Relaxed surfaces of Sc6CuAl3 (C2/m)

Miller indices refer to the conventional cell with roughly a = 10.7 Å, b = 10.7 Å, c = 6.9 Å, beta = 90.3°. A slab's termination, or an adsorbate's site, needn't be the most stable one. Unless it was free, the lattice is the bulk crystal's, which may come from another functional.

A (111) slab (12 Al, 4 Cu and 24 Sc atoms), relaxed in r2SCAN:
40
Lattice="7.6661 0 0 0.0695 10.3613 0 0 0 23.7631" pbc="T T F"
Sc 4.946 1.989 7.564
Sc 6.67 7.284 7.567
Al 4.908 4.997 7.668
Cu 6.673 10.14 7.96
Sc 7.63 4.032 8.132
Sc 1.557 1.165 8.248
Sc 2.355 6.371 8.22
Sc 4 9.239 8.17
Al 1.068 8.819 8.761
Al 2.926 3.611 8.861
Al 6.774 1.658 9.669
Al 4.832 6.878 9.727
Sc 0.062 6.363 10.437
Sc 6.347 9.216 10.392
Sc 3.877 1.166 10.497
Sc 5.446 4.058 10.466
Cu 0.99 0.308 10.819
Al 2.924 5.456 10.981
Sc 1.128 3.206 11.105
Sc 2.648 8.463 11.089
Sc 6.566 1.508 12.658
Sc 5.116 6.612 12.674
Al 4.84 9.619 12.783
Cu 6.704 4.406 12.944
Sc 2.249 0.656 13.297
Sc 3.817 3.548 13.266
Sc 7.702 8.712 13.326
Sc 1.417 5.859 13.371
Al 2.932 8.197 14.036
Al 0.92 3.056 14.095
Al 4.768 1.103 14.902
Al 6.696 6.256 15.002
Sc 6.138 3.549 15.516
Sc 5.409 8.704 15.543
Sc 0.064 0.681 15.631
Sc 3.764 5.836 15.593
Cu 1.091 4.935 15.803
Al 2.856 10.078 16.095
Sc 2.749 2.725 16.199
Sc 1.094 7.791 16.196

A (11-1) slab (12 Al, 4 Cu and 24 Sc atoms, net moment 0.4 μB), relaxed in r2SCAN:
40
Lattice="7.6717 0 0 0.0031 10.411 0 0 0 23.7258" pbc="T T F"
Al 2.765 0.319 7.658
Sc 0.87 2.562 7.698
Al 0.911 5.491 7.703
Sc 2.668 7.707 7.673
Sc 3.653 4.504 8.117
Sc 6.06 6.768 8.22
Sc 0.021 9.703 8.157
Sc 5.384 1.719 8.323
Cu 6.644 4.152 8.829
Al 4.769 9.303 8.832
Cu 0.836 7.315 9.64
Al 2.838 2.124 9.729
Sc 1.397 4.494 10.33
Sc 2.264 9.622 10.352
Sc 7.648 1.55 10.549
Sc 3.814 6.781 10.461
Al 6.691 5.969 10.862
Al 4.733 0.709 10.997
Sc 5.051 3.667 10.97
Sc 6.513 8.867 11.113
Sc 1.121 7.211 12.612
Al 2.896 4.959 12.731
Sc 2.584 1.996 12.759
Al 0.941 10.107 12.865
Sc 7.657 4.115 13.176
Sc 3.821 9.296 13.269
Sc 6.23 1.174 13.392
Sc 5.369 6.454 13.375
Al 4.794 3.54 13.995
Cu 6.796 8.763 14.087
Cu 0.985 1.515 14.896
Al 2.864 6.775 14.895
Sc 2.246 3.946 15.4
Sc 1.574 9.311 15.507
Sc 3.979 1.161 15.613
Sc 7.613 6.373 15.568
Al 6.719 0.175 16.021
Sc 6.761 3.104 16.028
Al 4.864 5.345 16.067
Sc 4.967 8.368 16.055

A (110) slab (12 Al, 4 Cu and 24 Sc atoms, net moment 1 μB), relaxed in r2SCAN with the first 15 atoms held:
40
Lattice="7.0134 0 0 -0.0308 7.666 0 0 0 29.3497" pbc="T T F"
Al 2.063 4.742 12.249
Al 4.869 4.773 12.215
Sc 6.917 2.626 12.503
Sc 3.559 2.221 12.903
Sc 6.977 6.138 13.6
Sc 3.472 6.546 14.008
Al 1.359 0.921 14.212
Cu 5.658 0.904 14.228
Sc 1.713 3.816 15.121
Sc 5.27 3.85 15.141
Cu 1.324 6.762 16.035
Al 5.623 6.745 16.051
Sc 3.511 1.12 16.254
Sc 0.005 1.528 16.663
Sc 3.423 5.445 17.359
Sc 5.148 3.911 7.645
Sc 1.602 4.169 7.662
Al 5.705 6.729 8.294
Sc 3.431 1.002 8.577
Cu 1.185 6.813 8.735
Sc 6.991 1.638 8.839
Sc 3.46 5.478 9.749
Sc 6.96 4.928 10.118
Al 2.076 2.889 10.326
Al 4.849 2.85 10.335
Sc 1.716 0.025 11.248
Sc 5.302 0.002 11.205
Sc 0.048 5.028 17.803
Al 4.901 2.907 18.03
Al 2.131 2.883 18.06
Sc 5.296 0.028 18.945
Sc 1.715 0.044 19.031
Al 2.127 4.795 19.922
Al 4.892 4.811 19.894
Sc -0.003 2.716 20.128
Sc 3.545 2.274 20.641
Sc 0.007 5.963 21.313
Cu 5.849 0.662 21.4
Sc 3.53 6.757 21.489
Al 1.283 0.775 21.83

A (130) slab (18 Al, 6 Cu and 36 Sc atoms, net moment 2.5 μB), relaxed in r2SCAN with the first 22 atoms held:
60
Lattice="7.0134 0 0 -0.1102 17.1071 0 0 0 25.0017" pbc="T T F"
Sc -0.013 13.581 10.676
Sc -0.036 6.173 10.888
Sc 3.511 0.497 11.01
Sc 1.713 3.415 11.207
Sc 5.27 3.437 11.24
Sc 3.472 6.355 11.436
Sc 0.005 0.679 11.559
Sc 6.886 10.378 11.77
Sc 3.528 9.836 11.947
Al 1.329 8.088 12.533
Cu 5.627 8.065 12.54
Al 2.032 12.383 12.492
Al 4.839 12.426 12.475
Sc 5.19 15.409 12.915
Sc 1.652 15.402 12.969
Cu 1.324 5.639 13.344
Al 2.113 1.278 13.409
Al 4.92 1.321 13.392
Al 5.623 5.616 13.351
Sc 3.423 3.868 13.938
Sc 0.066 3.326 14.114
Sc -0.067 13.025 14.326
Sc 6.827 16.544 7.502
Sc 3.428 10.835 7.695
Sc 1.598 13.695 7.879
Sc 5.179 13.69 7.885
Sc 6.935 10.959 8.125
Sc 3.356 16.512 8.102
Sc 3.589 2.881 8.5
Sc 6.924 3.546 8.51
Al 2.139 5.426 9.041
Al 4.792 5.476 9.024
Al 1.383 1.229 9.101
Cu 5.653 1.215 9.148
Sc 1.753 8.524 9.522
Sc 5.163 8.532 9.494
Cu 1.227 15.875 9.832
Al 5.539 15.862 9.916
Al 1.998 11.519 9.999
Al 4.857 11.573 9.982
Sc 3.345 14.094 10.498
Sc 3.471 7.297 14.429
Sc 1.723 10.258 14.744
Sc 5.215 10.316 14.761
Sc 6.937 7.61 14.998
Sc 3.452 13.195 14.95
Sc 0.007 0.164 15.272
Sc 3.422 16.735 15.476
Cu 5.637 14.877 15.61
Al 4.887 2.207 15.925
Al 2.185 2.22 15.954
Sc 1.737 5.254 16.125
Al 1.19 14.811 16.077
Sc 5.132 5.246 16.181
Cu 1.252 12.287 16.518
Al 2.142 8.186 16.884
Al 4.76 8.223 16.856
Al 5.747 12.615 16.856
Sc -0.049 10.045 17.4
Sc 3.46 10.791 17.408

A (310) slab (24 Al, 8 Cu and 48 Sc atoms, net moment 1.5 μB), relaxed in r2SCAN with the first 30 atoms held:
80
Lattice="7.0134 0 0 -0.0129 17.1814 0 0 0 28.5245" pbc="T T F"
Sc 3.559 0.992 11.748
Sc 3.48 8.363 11.815
Sc 6.988 8.911 11.999
Al 5.623 6.446 12.545
Cu 1.324 6.454 12.523
Al 2.082 10.75 12.629
Al 4.889 10.763 12.584
Sc 1.713 3.41 13.021
Sc 5.27 3.449 13.023
Al 4.887 13.29 13.415
Al 1.359 0.414 13.499
Cu 5.658 0.406 13.522
Al 2.08 13.278 13.46
Sc 6.995 15.13 14.045
Sc 3.49 15.678 14.229
Sc 3.423 5.867 14.296
Sc 6.935 11.498 14.632
Sc 5.269 8.571 14.715
Sc 0.066 5.684 14.835
Sc 1.731 8.61 14.753
Sc 3.511 1.503 15.238
Sc 3.577 11.314 15.171
Sc 0.005 2.051 15.422
Cu 1.342 16.775 15.945
Al 4.92 3.903 16.007
Al 5.641 16.768 15.968
Al 2.113 3.891 16.052
Sc 1.73 13.732 16.444
Sc 5.288 13.771 16.446
Al 4.918 6.431 16.838
Sc 3.453 2.44 7.58
Sc 6.827 8.051 7.883
Sc 5.234 5.149 8.01
Sc 1.684 5.184 8.031
Sc 6.983 2.35 8.106
Sc 3.568 7.873 8.424
Sc 6.975 15.877 8.539
Sc 3.439 15.12 8.643
Al 5.739 13.31 9.048
Al 4.866 0.442 9.124
Al 2.079 0.448 9.157
Cu 1.213 13.532 9.375
Sc 5.313 10.339 9.61
Sc 1.61 10.389 9.575
Al 2.072 2.968 10.049
Al 4.87 2.985 10.028
Al 1.333 7.316 10.081
Cu 5.619 7.265 10.109
Sc 6.993 4.821 10.632
Sc 3.458 5.365 10.835
Sc 3.467 12.741 10.88
Sc 6.938 1.134 11.158
Sc 5.289 15.409 11.234
Sc 1.683 15.435 11.269
Sc -0.006 12.482 11.464
Al 2.147 6.461 16.839
Al 1.396 10.784 16.978
Cu 5.698 10.775 17.018
Sc 7.001 8.24 17.46
Sc 3.626 8.845 17.617
Sc 3.384 16.277 17.631
Sc 0.02 4.747 18.004
Sc 5.294 1.778 18.198
Sc 1.681 1.82 18.252
Sc 0.044 16.047 18.378
Sc 3.508 4.486 18.571
Sc 3.604 11.821 18.682
Sc 6.963 12.338 18.96
Cu 1.314 9.731 19.211
Al 2.177 14.258 19.387
Al 4.841 14.319 19.369
Al 5.737 9.717 19.509
Sc 1.773 6.936 19.71
Sc 5.407 6.725 19.768
Cu 5.769 3.7 20.077
Al 4.841 16.841 20.241
Al 2.198 16.845 20.262
Al 1.236 4.032 20.466
Sc 0.024 1.435 20.925
Sc 3.534 2.176 20.857

A (131) slab (24 Al, 8 Cu and 48 Sc atoms, net moment 1.4 μB), relaxed in r2SCAN:
80
Lattice="10.411 0 0 -0.9227 12.8146 0 0 0 26.8843" pbc="T T F"
Al 4.961 10.57 7.585
Sc 7.9 10.869 7.629
Al 3.642 1.463 7.857
Sc 6.507 0.535 7.966
Sc 0.772 9.794 8.191
Sc 1.221 3.286 8.307
Sc 1.072 0.095 8.52
Al 9.668 5.562 8.543
Sc 6.655 5.95 8.494
Cu 6.335 8.704 8.601
Al 5.47 3.118 8.886
Sc 3.743 8.49 9.161
Sc 8.392 3.001 9.3
Cu 8.82 0.268 9.424
Sc 3.046 11.754 9.478
Al 1.184 7.175 9.647
Sc 8.799 8.167 9.623
Sc 3.555 5.224 9.742
Sc 6.25 10.918 10.192
Al 9.258 10.961 10.159
Al 0.202 1.841 10.598
Sc 3.151 2.136 10.587
Al 8.307 5.548 10.856
Sc 0.726 4.617 11.039
Sc 6.346 1.111 11.109
Sc 5.971 7.475 11.155
Cu 0.638 12.568 11.326
Sc 1.11 9.823 11.366
Sc 5.862 4.261 11.528
Al 4.056 9.761 11.688
Al -0.187 7.216 12.063
Sc 8.35 12.756 12.209
Sc 2.784 7.078 12.255
Cu 3.15 4.365 12.526
Sc 8.702 3.096 12.658
Sc 8.345 9.54 12.691
Sc 3.039 12.311 12.734
Al 5.917 11.466 12.954
Al 4.52 2.31 13.212
Sc 1.503 1.987 13.265
Sc 7.985 6.285 13.617
Al 4.977 5.971 13.669
Al 2.638 9.622 13.921
Sc 5.523 8.779 14.142
Sc 0.777 5.162 14.238
Sc 0.226 11.545 14.209
Cu 6.34 3.908 14.364
Sc 6.695 1.192 14.646
Sc 0.231 8.317 14.678
Al 9.677 1.065 14.817
Al 4.502 11.323 15.189
Sc 3.628 4.026 15.355
Sc 7.456 11.261 15.506
Cu 7.934 8.523 15.55
Sc 3.523 0.804 15.722
Sc 8.768 3.647 15.837
Sc 3.153 7.163 15.791
Al 1.184 2.728 16.024
Sc 6.331 6.152 16.286
Al 9.279 6.429 16.29
Al -0.696 10.11 16.728
Sc 2.318 10.17 16.692
Sc 5.928 3.042 17.14
Sc 0.695 0.102 17.247
Al 8.309 1.097 17.236
Sc 5.52 9.33 17.405
Cu 0.671 8 17.469
Sc 1.103 5.276 17.576
Sc 4.825 12.597 17.714
Al 4.034 5.165 17.995
Al -0.173 2.71 18.338
Cu 2.232 12.384 18.277
Sc 2.843 2.324 18.378
Sc 8.418 8.169 18.387
Sc 8.275 4.993 18.598
Sc 7.793 11.293 18.688
Sc 2.991 7.738 18.935
Al 5.867 6.811 19.03
Sc 0.668 10.227 19.251
Al 3.602 10.521 19.3

A (13-2) slab (30 Al, 10 Cu and 60 Sc atoms), relaxed in r2SCAN:
100
Lattice="10.411 0 0 4.7407 16.1484 0 0 0 27.161" pbc="T T F"
Sc 6.894 9.711 7.679
Al 11.084 8.986 8.085
Sc 1.791 0.267 8.271
Sc 3.612 8.74 8.442
Al 9.295 0.976 8.538
Sc 11.426 15.766 8.525
Cu 7.219 4.963 8.604
Al 5.883 7.06 8.589
Sc 7.238 13.12 8.662
Al 10.173 13.225 8.659
Al 1.994 3.176 8.756
Sc 11.957 6.112 8.81
Sc 14.423 14.217 8.78
Sc 4.576 4.423 8.898
Sc 8.829 7.464 9.04
Sc 9.623 3.823 9.109
Al 4.923 11.325 9.133
Sc 12.333 11.493 9.264
Cu 8.799 15.238 9.391
Sc 9.206 10.586 9.764
Sc 6.945 2.425 10.039
Al 0.698 1.675 10.527
Cu 12.029 13.879 10.521
Sc 3.692 1.495 10.59
Sc 6.409 9.095 10.6
Sc 11.478 8.447 10.841
Sc 7.188 5.647 11.044
Sc 3.998 6.866 11.013
Al 10.14 5.879 11.087
Al 3.592 9.903 11.08
Sc 6.39 15.008 11.113
Al 6.812 11.964 11.193
Al 10.622 15.935 11.193
Sc 8.842 0.042 11.276
Sc 9.291 13.355 11.379
Sc 1.998 4.256 11.527
Sc 3.961 12.763 11.558
Al 4.957 3.97 11.669
Cu 8.801 7.981 11.804
Sc 9.232 3.244 12.37
Sc 11.567 11.284 12.4
Cu 12.011 6.557 12.955
Al 5.454 10.552 12.999
Sc 8.423 10.315 13.111
Sc 6.427 1.797 13.183
Sc 1.093 1.158 13.346
Sc 11.953 14.509 13.399
Al 3.561 2.602 13.46
Al 4.496 14.779 13.543
Sc 6.398 7.683 13.586
Al 10.653 8.638 13.618
Sc 8.752 15.735 13.575
Al 6.847 4.667 13.702
Sc 9.316 6.11 13.815
Sc 3.196 8.909 13.762
Sc 3.982 5.472 13.978
Sc 6.726 13.103 14.05
Cu 8.809 0.711 14.206
Al 9.696 12.866 14.162
Sc 11.588 4.024 14.791
Sc 3.583 12.134 14.761
Cu 6.349 15.436 15.358
Al 5.451 3.299 15.492
Sc 8.411 3.012 15.634
Sc 11.188 10.654 15.602
Sc 5.858 10.063 15.782
Sc 11.978 7.227 15.885
Al 4.528 7.482 15.968
Sc 8.759 8.409 16.048
Al 8.337 11.453 15.969
Sc 6.411 0.403 16.148
Al 10.68 1.39 16.074
Sc 3.221 1.621 16.118
Al 11.557 13.514 16.081
Sc 14.083 14.97 16.32
Al 9.711 5.593 16.633
Sc 6.716 5.774 16.572
Cu 3.121 9.539 16.64
Sc 8.741 14.323 16.561
Sc 3.463 4.844 17.122
Sc 5.943 12.832 17.397
Cu 6.351 8.18 17.77
Sc 13.228 11.925 17.896
Al 10.227 12.092 18.028
Sc 11.196 3.445 18.053
Sc 6.321 15.953 18.122
Sc 5.833 2.846 18.263
Sc 8.863 1.157 18.351
Al 8.415 4.093 18.405
Sc 11.138 9.199 18.38
Al 4.977 10.192 18.501
Sc 7.912 10.297 18.5
Al 4.526 0.209 18.572
Cu 3.19 2.305 18.557
Al 11.525 6.293 18.623
Sc 3.723 7.652 18.635
Sc 11.537 14.677 18.719
Sc 8.619 7.002 18.89
Al 14.476 14.432 19.076
Sc 8.256 13.705 19.482

A (11-1) slab (12 Al, 4 Cu and 24 Sc atoms), relaxed in r2SCAN:
40
Lattice="7.6717 0 0 0.0031 10.411 0 0 0 24.4714" pbc="T T F"
Al 2.811 6.842 7.613
Cu 1.091 1.588 7.929
Sc 2.281 4.031 8.1
Sc 1.587 9.325 8.074
Sc 3.871 1.139 8.493
Sc 0.069 6.325 8.495
Al 6.74 0.282 8.644
Al 4.779 5.483 8.684
Sc 4.995 8.461 8.847
Sc 6.508 3.215 9.066
Sc 1.14 1.517 10.473
Sc 2.651 6.732 10.549
Al 0.97 4.466 10.592
Al 2.933 9.693 10.567
Sc 0.017 8.758 10.834
Sc 3.835 3.559 10.882
Sc 5.482 0.773 11.207
Sc 6.181 5.84 11.179
Al 4.828 8.313 11.825
Cu 6.837 3.162 11.89
Al 2.932 1.176 12.645
Cu 0.923 6.327 12.581
Sc 1.579 3.649 13.292
Sc 2.279 8.717 13.263
Sc 0.072 0.731 13.637
Sc 3.925 5.93 13.588
Sc 5.11 2.758 13.921
Al 6.79 5.024 13.879
Al 4.831 10.208 13.903
Sc 6.62 7.972 13.998
Sc 1.253 6.274 15.404
Sc 2.766 1.028 15.624
Al 2.981 4.006 15.786
Al 1.02 9.207 15.826
Sc 0.019 3.165 15.976
Sc 3.889 8.35 15.977
Sc 6.174 0.164 16.396
Sc 5.479 5.459 16.37
Cu 6.669 7.902 16.541
Al 4.949 2.648 16.858

A (001) slab (12 Al, 4 Cu and 24 Sc atoms, net moment 0.6 μB), relaxed in r2SCAN with the first 15 atoms held:
40
Lattice="7.6661 0 0 0.0414 7.6716 0 0 0 27.6501" pbc="T T F"
Sc 5.46 2.205 11.102
Al 2.913 2.886 12.426
Al 4.803 4.758 12.433
Sc 0.051 3.828 12.795
Sc 3.879 7.628 12.805
Cu 6.784 0.867 13.187
Al 0.985 6.716 13.164
Sc 1.556 1.487 14.531
Sc 5.068 2.584 14.463
Sc 6.208 6.095 14.534
Sc 2.696 4.998 14.602
Al 6.778 0.866 15.902
Cu 0.979 6.715 15.878
Sc 0.047 3.754 16.27
Sc 3.926 7.626 16.261
Sc 1.58 1.315 7.622
Sc 5.041 2.642 7.586
Sc 6.419 6.078 7.631
Sc 2.559 5.108 7.699
Al 6.769 0.892 8.929
Cu 0.972 6.752 8.971
Sc 0.043 3.72 9.298
Sc 3.98 7.636 9.273
Al 2.942 2.836 9.579
Al 4.843 4.743 9.555
Sc 2.297 5.401 10.921
Sc 1.151 1.11 11.035
Sc 6.598 6.497 11.026
Al 2.947 2.852 16.581
Al 4.821 4.718 16.585
Sc 1.231 1.057 18.027
Sc 5.432 2.223 18.035
Sc 2.307 5.372 18.004
Sc 6.626 6.42 18.028
Al 2.957 2.84 19.409
Al 4.833 4.704 19.415
Cu 6.862 0.787 19.811
Sc 0.054 3.734 19.759
Sc 3.956 7.62 19.76
Al 1.016 6.673 20.093

A (110) slab (24 Al, 8 Cu and 48 Sc atoms), relaxed in r2SCAN:
80
Lattice="7.0134 0 0 -0.0615 15.3321 0 0 0 30.2628" pbc="T T F"
Sc 5.147 3.932 7.697
Sc 1.599 4.235 7.728
Al 5.754 6.713 8.374
Al 5.649 14.583 8.406
Sc 3.419 1.074 8.592
Cu 1.211 6.808 8.809
Sc 3.44 8.494 8.771
Cu 1.107 14.667 8.825
Sc 0.004 1.735 8.877
Sc 6.966 9.251 8.971
Sc 3.411 13.075 9.56
Sc 3.48 5.438 9.858
Sc 6.958 12.63 10.069
Sc 6.969 4.889 10.206
Al 2.072 10.52 10.307
Al 4.833 10.524 10.281
Al 4.866 2.84 10.398
Al 2.09 2.879 10.403
Sc 5.215 15.287 11.212
Sc 1.746 0.001 11.286
Sc 1.671 7.642 11.295
Sc 5.306 7.642 11.264
Al 4.828 12.454 12.142
Al 2.061 12.445 12.165
Al 4.871 4.732 12.33
Al 2.084 4.696 12.35
Sc 6.917 10.314 12.401
Sc 6.926 2.637 12.565
Sc 3.52 9.879 12.859
Sc 3.583 2.178 12.954
Sc -0.012 6.11 13.646
Sc 6.957 13.814 13.571
Sc 3.468 6.544 14.045
Sc 3.45 14.218 13.985
Al 1.368 0.921 14.233
Cu 5.677 0.899 14.249
Al 1.316 8.596 14.182
Cu 5.634 8.564 14.193
Sc 1.692 11.492 15.044
Sc 5.225 11.527 15.061
Sc 1.727 3.804 15.201
Sc 5.26 3.839 15.218
Cu 1.276 14.432 16.013
Al 5.584 14.41 16.029
Al 5.637 6.735 16.081
Cu 1.319 6.767 16.07
Sc 3.484 8.787 16.217
Sc 3.503 1.113 16.277
Sc 6.965 9.222 16.616
Sc -0.005 1.517 16.692
Sc 3.369 13.153 17.308
Sc 3.432 5.452 17.403
Sc 0.027 12.695 17.696
Sc 0.036 5.018 17.862
Al 2.082 10.599 17.933
Al 4.868 10.635 17.912
Al 2.125 2.878 18.12
Al 4.892 2.886 18.097
Sc 1.738 0.044 19.05
Sc 1.647 7.69 18.999
Sc 5.282 7.689 18.968
Sc 5.206 15.33 18.976
Al 2.087 12.492 19.864
Al 4.863 12.453 19.86
Al 2.119 4.807 19.982
Al 4.88 4.811 19.956
Sc -0.017 10.442 20.057
Sc -0.005 2.701 20.193
Sc 3.472 9.893 20.404
Sc 3.542 2.256 20.702
Sc -0.013 6.081 21.292
Cu 5.846 0.664 21.438
Sc 6.947 13.596 21.385
Sc 3.513 6.838 21.491
Cu 5.741 8.523 21.453
Sc 3.535 14.258 21.671
Al 1.304 0.747 21.857
Al 1.199 8.62 21.889
Sc 5.354 11.097 22.535
Sc 1.806 11.4 22.566

A (132) slab (30 Al, 10 Cu and 60 Sc atoms), relaxed in r2SCAN:
100
Lattice="10.3615 0 0 -4.8171 16.184 0 0 0 27.139" pbc="T T F"
Sc 5.72 1.761 7.75
Sc 8.694 0.193 8.12
Al -0.946 8.833 8.104
Al 3.164 4.696 8.152
Sc 6.479 8.519 8.449
Sc -1.3 15.609 8.496
Al 1.067 0.949 8.564
Al 8.186 3.011 8.643
Sc 2.992 12.989 8.6
Sc -1.614 6.076 8.767
Sc 1.413 7.143 8.829
Sc -4.161 14.151 8.827
Sc 5.855 4.637 8.998
Cu 4.32 6.799 8.989
Cu 0.159 13.111 8.961
Sc -2.022 11.356 9.069
Al 1.437 15.324 9.093
Sc 0.6 3.821 9.228
Al 5.337 11.285 9.158
Sc 3.463 2.362 9.854
Sc 1.037 10.48 9.874
Al 9.577 1.599 10.521
Sc 3.97 9.05 10.512
Al -1.752 13.746 10.547
Sc 6.59 1.411 10.783
Sc -1.181 8.395 10.863
Sc 3.015 5.511 10.995
Al 6.692 9.886 11.034
Sc 3.873 14.953 11.001
Cu 0.174 5.883 11.106
Sc 6.293 6.859 11.127
Cu -0.355 15.886 11.085
Al 3.426 11.884 11.161
Sc 1.055 13.457 11.349
Sc -3.307 16.158 11.264
Sc 8.398 4.195 11.391
Al 1.553 8.018 11.628
Al 5.38 4.002 11.723
Sc 6.199 12.747 11.688
Sc -1.254 11.308 12.316
Sc 1.123 3.168 12.373
Sc 4.044 1.728 12.979
Al -1.647 6.515 12.985
Al 4.82 10.517 13.001
Sc 1.82 10.325 13.222
Sc 9.223 1.068 13.341
Sc -1.599 14.54 13.402
Al 6.834 2.637 13.472
Sc 3.918 7.678 13.529
Cu -0.328 8.661 13.556
Cu 5.821 14.783 13.584
Sc 1.575 15.766 13.61
Al 3.477 4.623 13.667
Sc 7.092 8.905 13.737
Sc 1.087 6.193 13.798
Sc 3.672 13.119 13.917
Al 0.673 12.927 14.138
Al 1.595 0.745 14.154
Sc 6.267 5.532 14.161
Sc -1.174 4.092 14.766
Sc 6.747 12.136 14.823
Al 4.93 3.259 15.417
Sc -0.706 10.697 15.451
Al 3.94 15.425 15.511
Sc 1.912 3.065 15.749
Sc 4.438 9.988 15.789
Sc -1.562 7.286 15.875
Sc 4.017 0.401 16.012
Cu -0.225 1.377 16.033
Al 2.067 11.56 15.978
Sc 7.295 1.749 16.144
Cu 5.848 7.559 16.054
Sc 1.62 8.491 16.138
Al -1.199 13.558 16.106
Sc -3.687 15.05 16.277
Sc 3.72 5.85 16.357
Al 0.733 5.661 16.619
Al 7.245 9.698 16.593
Sc 1.524 14.394 16.627
Sc 6.848 4.897 17.286
Sc 4.456 12.964 17.266
Sc -0.651 3.439 17.912
Al 4.056 8.12 18.046
Al 0.156 12.159 17.982
Sc 4.455 2.624 18.142
Sc -2.846 12.088 18.071
Cu 5.991 0.46 18.15
Cu 5.335 10.333 18.178
Sc 8.898 0.116 18.309
Sc -0.708 9.294 18.313
Sc 1.563 1.184 18.373
Al 2.124 4.25 18.497
Sc 2.501 10.455 18.539
Al -1.118 6.311 18.575
Sc 6.793 7.835 18.644
Sc -0.986 14.925 18.691
Al 7.147 2.563 18.987
Sc 1.616 7.068 19.02
Al -3.923 14.611 19.036
Sc 4.589 5.5 19.39

A (311) slab (24 Al, 8 Cu and 48 Sc atoms), relaxed in r2SCAN:
80
Lattice="10.3694 0 0 0.9875 12.8926 0 0 0 26.9968" pbc="T T F"
Sc 6.693 0.264 7.599
Al 9.751 0.126 7.664
Al 1.603 4.37 7.849
Sc 9.313 2.971 7.983
Sc 4.196 5.733 8.338
Al 9.365 10.824 8.306
Sc 4.46 12.187 8.252
Sc 3.998 2.48 8.532
Sc 8.866 7.944 8.526
Cu 5.954 7.818 8.898
Cu 10.087 5.427 9.061
Al 6.844 2.575 9.383
Sc 1.641 11.03 9.445
Sc 7.319 5.395 9.483
Sc 1.226 1.326 9.642
Sc 1.716 7.515 9.617
Al 4.088 9.478 9.618
Sc 6.841 10.516 9.667
Al 5.451 0.432 10.172
Sc 8.47 0.156 10.283
Sc 2.034 4.433 10.574
Al 5.008 4.201 10.683
Al 7.342 7.957 10.937
Sc 4.586 7.036 11.129
Sc 9.675 9.741 11.14
Sc 9.238 3.331 11.161
Al 3.585 2.014 11.418
Sc 9.742 6.529 11.52
Sc 4.181 12.022 11.458
Cu 1.207 12.155 11.865
Cu 5.479 9.528 12.007
Sc 2.509 9.504 12.325
Sc 6.355 2.267 12.414
Al 2.132 6.663 12.516
Sc 6.894 5.47 12.728
Sc 7.359 11.868 12.684
Sc 1.138 1.729 12.899
Al 8.754 0.892 12.987
Al 0.746 4.536 13.273
Sc 3.788 4.24 13.376
Sc 7.569 8.651 13.622
Al 10.613 8.357 13.725
Al 2.604 12.002 14.01
Sc 10.22 11.165 14.097
Sc 3.998 1.024 14.312
Sc 4.463 7.424 14.268
Al 9.225 6.23 14.482
Sc 5.002 10.626 14.583
Sc 8.848 3.388 14.672
Cu 5.878 3.365 14.99
Cu 10.151 0.739 15.132
Sc 7.176 0.871 15.539
Sc 1.614 6.365 15.479
Al 7.773 10.879 15.579
Sc 2.12 9.563 15.834
Sc 1.681 3.151 15.858
Sc 6.77 5.857 15.867
Al 4.016 4.936 16.06
Al 6.35 8.691 16.314
Sc 9.325 8.46 16.423
Sc 2.887 12.737 16.713
Al 5.907 12.461 16.825
Sc 4.515 2.376 17.33
Al 7.268 3.414 17.377
Sc 9.64 5.378 17.381
Sc 10.131 11.568 17.355
Sc 4.038 7.498 17.513
Sc 9.716 1.862 17.552
Al 4.514 10.317 17.614
Cu 1.27 7.465 17.938
Cu 5.404 5.075 18.098
Sc 2.491 4.949 18.472
Sc 7.36 10.412 18.465
Sc 6.897 0.706 18.745
Al 1.991 2.069 18.691
Sc 7.16 7.161 18.66
Sc 2.043 9.921 19.013
Al 9.753 8.521 19.149
Al 1.606 12.767 19.332
Sc 4.664 12.629 19.398

A (31-1) slab (24 Al, 8 Cu and 48 Sc atoms), relaxed in r2SCAN:
80
Lattice="10.4271 0 0 -0.9369 12.8964 0 0 0 27.0372" pbc="T T F"
Sc 7.475 12.726 7.628
Al 4.446 12.52 7.684
Sc 5.878 2.38 8.006
Cu 3.189 3.333 8.229
Sc 0.168 11.522 8.313
Sc 0.784 5.105 8.391
Al 5.819 10.453 8.446
Sc 0.761 1.844 8.612
Al 9.514 7.58 8.704
Sc 6.381 7.672 8.702
Al 4.987 5.022 8.941
Al 8.364 2.182 9.382
Sc 3.058 10.495 9.366
Sc 7.978 5.08 9.51
Sc 3.54 0.788 9.666
Sc 3.002 7.192 9.767
Sc 8.307 10.027 9.767
Cu 0.694 9.202 9.919
Al 8.751 12.838 10.217
Sc 5.748 12.761 10.345
Sc 2.751 4.003 10.584
Al -0.227 3.714 10.727
Cu 7.96 7.531 10.931
Sc 5.914 2.974 11.113
Sc 0.216 6.522 11.091
Sc 5.417 9.393 11.211
Al 1.164 1.601 11.511
Sc 5.527 6.193 11.54
Sc 0.633 11.661 11.493
Al 3.602 11.708 11.855
Al 9.759 9.088 12.117
Sc 8.709 1.712 12.364
Sc 2.268 9.128 12.472
Al 2.666 6.257 12.57
Sc 7.82 11.387 12.71
Sc 8.339 4.942 12.794
Sc 3.659 1.312 12.868
Cu 6.349 0.382 13.004
Al 4.053 4.113 13.266
Sc 1.079 3.893 13.489
Sc 7.504 8.107 13.549
Al 4.529 7.886 13.772
Cu 2.234 11.618 14.033
Sc 0.244 7.058 14.243
Sc 4.924 10.688 14.169
Sc 0.763 0.612 14.327
Al 5.917 5.743 14.467
Sc 6.315 2.872 14.565
Sc -0.126 10.288 14.674
Al 9.251 2.911 14.921
Al 4.981 0.292 15.183
Sc 7.949 0.338 15.545
Sc 3.056 5.807 15.498
Al 7.419 10.399 15.526
Sc 3.166 2.606 15.827
Sc 8.367 5.478 15.946
Sc 2.668 9.026 15.924
Cu 0.622 4.469 16.107
Al 8.81 8.285 16.311
Sc 5.831 7.997 16.454
Sc 1.897 12.136 16.693
Al 9.322 12.058 16.821
Cu 7.889 2.798 17.119
Sc 0.277 1.972 17.27
Sc 5.581 4.807 17.27
Sc 5.042 11.212 17.372
Sc 0.605 6.92 17.527
Sc 5.525 1.504 17.671
Al 0.219 9.818 17.656
Al 3.596 6.978 18.097
Sc 2.202 4.328 18.336
Al 9.496 4.419 18.333
Sc 7.821 10.155 18.425
Al 2.764 1.547 18.592
Sc 7.798 6.895 18.647
Sc 8.415 0.479 18.724
Cu 5.394 8.666 18.809
Sc 2.705 9.619 19.032
Sc 0.171 12.171 19.409
Al 3.199 12.376 19.354
